Relaxed crystal structures

MnIn2AlO6 (P-6m2), relaxed in r2SCAN:
{"group": "P-6m2", "cell": {"a": 3.319, "c": 11.743}, "sites": [["Mn", "1c", "1/3", "2/3", 0], ["O", "1a", 0, 0, 0], ["O", "2h", "1/3", "2/3", 0.1637], ["In", "2g", 0, 0, 0.2518], ["O", "2i", "2/3", "1/3", 0.3415], ["Al", "1f", "2/3", "1/3", 0.5], ["O", "1b", 0, 0, 0.5]]}

MnInGaAlO6 (P3m1), relaxed in r2SCAN:
{"group": "P3m1", "cell": {"a": 3.222, "c": 11.702}, "sites": [["Mn", "1b", "1/3", "2/3", 0], ["O", "1a", 0, 0, -0.0006], ["O", "1b", "1/3", "2/3", 0.1662], ["In", "1a", 0, 0, 0.2592], ["O", "1c", "2/3", "1/3", 0.354], ["Al", "1c", "2/3", "1/3", 0.5151], ["O", "1a", 0, 0, 0.5152], ["O", "1c", "2/3", "1/3", 0.6767], ["Ga", "1a", 0, 0, 0.7566], ["O", "1b", "1/3", "2/3", 0.8344]]}

MnSc2AlO6 (P-6m2), relaxed in r2SCAN:
{"group": "P-6m2", "cell": {"a": 3.29, "c": 11.388}, "sites": [["Mn", "1c", "1/3", "2/3", 0], ["O", "1a", 0, 0, 0], ["O", "2h", "1/3", "2/3", 0.1675], ["Sc", "2g", 0, 0, 0.2522], ["O", "2i", "2/3", "1/3", 0.3383], ["Al", "1f", "2/3", "1/3", 0.5], ["O", "1b", 0, 0, 0.5]]}

MnSc2In2Al3O12 (P-6m2), relaxed in r2SCAN:
{"group": "P-6m2", "cell": {"a": 3.271, "c": 23.259}, "sites": [["Mn", "1c", "1/3", "2/3", 0], ["O", "1a", 0, 0, 0], ["O", "2h", "1/3", "2/3", 0.0822], ["Sc", "2g", 0, 0, 0.1241], ["O", "2i", "2/3", "1/3", 0.1667], ["Al", "2i", "2/3", "1/3", 0.2461], ["O", "2g", 0, 0, 0.2458], ["O", "2i", "2/3", "1/3", 0.3267], ["In", "2g", 0, 0, 0.3731], ["O", "2h", "1/3", "2/3", 0.4194], ["Al", "1d", "1/3", "2/3", 0.5], ["O", "1b", 0, 0, 0.5]]}

In2AlVO6 (P-6m2), relaxed in r2SCAN:
{"group": "P-6m2", "cell": {"a": 3.282, "c": 12.125}, "sites": [["V", "1c", "1/3", "2/3", 0], ["O", "1a", 0, 0, 0], ["O", "2h", "1/3", "2/3", 0.1678], ["In", "2g", 0, 0, 0.2572], ["O", "2i", "2/3", "1/3", 0.3457], ["Al", "1f", "2/3", "1/3", 0.5], ["O", "1b", 0, 0, 0.5]]}

CoIn2AlO6 (Amm2), relaxed in r2SCAN:
{"group": "Amm2", "cell": {"a": 11.973, "b": 3.284, "c": 5.685}, "sites": [["Co", "2a", 0, 0, 0], ["In", "4c", 0.254, 0, 0.3086], ["Al", "2b", 0.5, 0, 0.6424], ["O", "2a", 0, 0, 0.3124], ["O", "2b", 0.5, 0, 0.309], ["O", "4c", 0.1647, 0, 0.9737], ["O", "4c", 0.3437, 0, 0.6423]]}

Mn3Sc4In6Al11O36 (P321), relaxed in r2SCAN:
{"group": "P321", "cell": {"a": 5.599, "c": 23.167}, "sites": [["Mn", "3e", 0.3307, 0, 0], ["O", "1a", 0, 0, 0], ["O", "2d", "1/3", "2/3", -0.0168], ["O", "6g", 0.3107, -0.0462, 0.0816], ["Al", "2d", "1/3", "2/3", 0.1233], ["Sc", "2c", 0, 0, 0.1308], ["Sc", "2d", "1/3", "2/3", -0.1115], ["O", "6g", 0.6336, -0.0164, 0.1632], ["Al", "6g", 0.6607, -0.0002, 0.2428], ["O", "2c", 0, 0, 0.2354], ["O", "2d", "1/3", "2/3", 0.2483], ["O", "2d", "1/3", "2/3", -0.2443], ["O", "6g", 0.6784, 0.0047, 0.3239], ["In", "2c", 0, 0, 0.3747], ["In", "2d", "1/3", "2/3", 0.3681], ["In", "2d", "1/3", "2/3", -0.3711], ["O", "6g", 0.3362, -0.0034, 0.4187], ["Al", "3f", 0.3362, 0, 0.5], ["O", "1b", 0, 0, 0.5], ["O", "2d", "1/3", "2/3", 0.5009]]}

Mn3Sc2In6Al13O36 (Cm), relaxed in r2SCAN:
{"group": "Cm", "cell": {"a": 5.511, "b": 9.588, "c": 23.34, "beta": 90.11}, "sites": [["Mn", "2a", 0, 0, 0], ["Mn", "4b", 0.0646, 0.3465, 0.0002], ["Sc", "2a", 0.365, 0, 0.111], ["Sc", "2a", 0.3747, 0, 0.8703], ["In", "2a", 0.3679, 0, 0.3711], ["In", "2a", 0.37, 0, 0.625], ["In", "4b", 0.3682, 0.3332, 0.3704], ["In", "4b", 0.3704, 0.3332, 0.6312], ["Al", "2a", 0.0343, 0, 0.4999], ["Al", "2a", 0.7009, 0, 0.2417], ["Al", "2a", 0.7106, 0, 0.7577], ["Al", "4b", 0.0371, 0.3325, 0.4999], ["Al", "4b", 0.1997, 0.167, 0.2412], ["Al", "4b", 0.2011, 0.1697, 0.7583], ["Al", "4b", 0.3654, 0.3358, 0.1243], ["Al", "4b", 0.372, 0.3352, 0.8795], ["O", "2a", 0.0232, 0, 0.917], ["O", "2a", 0.0291, 0, 0.5816], ["O", "2a", 0.0346, 0, 0.4193], ["O", "2a", 0.3476, 0, 0.0124], ["O", "2a", 0.3651, 0, 0.2401], ["O", "2a", 0.3693, 0, 0.7673], ["O", "2a", 0.3699, 0, 0.5019], ["O", "2a", 0.6931, 0, 0.6776], ["O", "2a", 0.6996, 0, 0.323], ["O", "2a", 0.7187, 0, 0.1626], ["O", "2a", 0.7412, 0, 0.8365], ["O", "2a", 0.9919, 0, 0.0824], ["O", "4b", 0.0349, 0.3335, 0.4193], ["O", "4b", 0.0396, 0.3301, 0.5816], ["O", "4b", 0.0539, 0.3368, 0.9168], ["O", "4b", 0.0644, 0.324, 0.082], ["O", "4b", 0.1879, 0.1842, 0.8388], ["O", "4b", 0.1905, 0.1755, 0.1604], ["O", "4b", 0.2025, 0.1656, 0.3231], ["O", "4b", 0.21, 0.1609, 0.6776], ["O", "4b", 0.3669, 0.3325, 0.2432], ["O", "4b", 0.3701, 0.3333, 0.5002], ["O", "4b", 0.3708, 0.3326, 0.7547], ["O", "4b", 0.3913, 0.3216, 0.9966]]}

InAl2MoO6 (P-3m1), relaxed in r2SCAN:
{"group": "P-3m1", "cell": {"a": 3.197, "c": 12.014}, "sites": [["In", "1a", 0, 0, 0], ["O", "2d", "1/3", "2/3", 0.0931], ["Al", "2d", "1/3", "2/3", 0.2506], ["O", "2c", 0, 0, 0.2505], ["O", "2d", "1/3", "2/3", 0.4086], ["Mo", "1b", 0, 0, 0.5]]}

MnInGaAlO6 (P3m1), relaxed in HSE06:
{"group": "P3m1", "cell": {"a": 3.229, "c": 11.634}, "sites": [["Mn", "1a", 0, 0, 0], ["In", "1b", "1/3", "2/3", 0.259], ["Ga", "1b", "1/3", "2/3", 0.7567], ["Al", "1c", "2/3", "1/3", 0.515], ["O", "1a", 0, 0, 0.1664], ["O", "1a", 0, 0, 0.8344], ["O", "1b", "1/3", "2/3", 0.515], ["O", "1b", "1/3", "2/3", 0.9993], ["O", "1c", "2/3", "1/3", 0.3531], ["O", "1c", "2/3", "1/3", 0.6771]]}

MnInGaAlO6 (P31m), relaxed in r2SCAN:
{"group": "P31m", "cell": {"a": 5.563, "c": 11.739}, "sites": [["Mn", "3c", 0.3032, 0, 0], ["O", "3c", 0.6448, 0, -0.0006], ["O", "3c", 0.3254, 0, 0.166], ["In", "3c", 0.6652, 0, 0.2593], ["O", "1a", 0, 0, 0.3553], ["O", "2b", "1/3", "2/3", 0.3538], ["Al", "1a", 0, 0, 0.5143], ["Al", "2b", "1/3", "2/3", 0.5155], ["O", "3c", 0.6642, 0, 0.5153], ["O", "1a", 0, 0, 0.6733], ["O", "2b", "1/3", "2/3", 0.6783], ["Ga", "3c", 0.669, 0, 0.7563], ["O", "3c", 0.321, 0, 0.8346]]}

MnInGaAlO6 (P1), relaxed in r2SCAN:
{"group": "P1", "cell": {"a": 3.125, "b": 5.904, "c": 6.476, "alpha": 101.47, "beta": 103.72, "gamma": 92.58}, "sites": [["Mn", "1a", 0, 0, 0], ["In", "1a", 0.6854, 0.3699, 0.3824], ["Ga", "1a", 0.4361, 0.4849, 0.8817], ["Al", "1a", 0.2587, 0.8962, 0.5206], ["O", "1a", 0.1605, 0.1, 0.3453], ["O", "1a", 0.1927, 0.607, 0.3752], ["O", "1a", 0.4719, 0.2436, 0.0298], ["O", "1a", 0.5374, 0.7956, 0.0066], ["O", "1a", 0.8354, 0.9408, 0.6682], ["O", "1a", 0.8554, 0.436, 0.726]]}

MnInGaAlO6 (Pna21), relaxed in r2SCAN:
{"group": "Pna2_1", "cell": {"a": 5.233, "b": 8.623, "c": 9.601}, "sites": [["Mn", "4a", 0.1582, 0.1592, 0.5807], ["In", "4a", 0.6274, 0.0328, 0.8028], ["Al", "4a", 0.8535, 0.1634, 0.3107], ["Ga", "4a", 0.145, 0.1516, 0.0158], ["O", "4a", 1.0388, 0.3152, 0.4168], ["O", "4a", 0.5209, 0.4827, 0.4396], ["O", "4a", 0.7234, 1.007, 0.2011], ["O", "4a", 0.1734, 0.1672, 0.2075], ["O", "4a", 0.8168, 0.1869, 0.6747], ["O", "4a", 0.4708, 0.1772, 0.955]]}
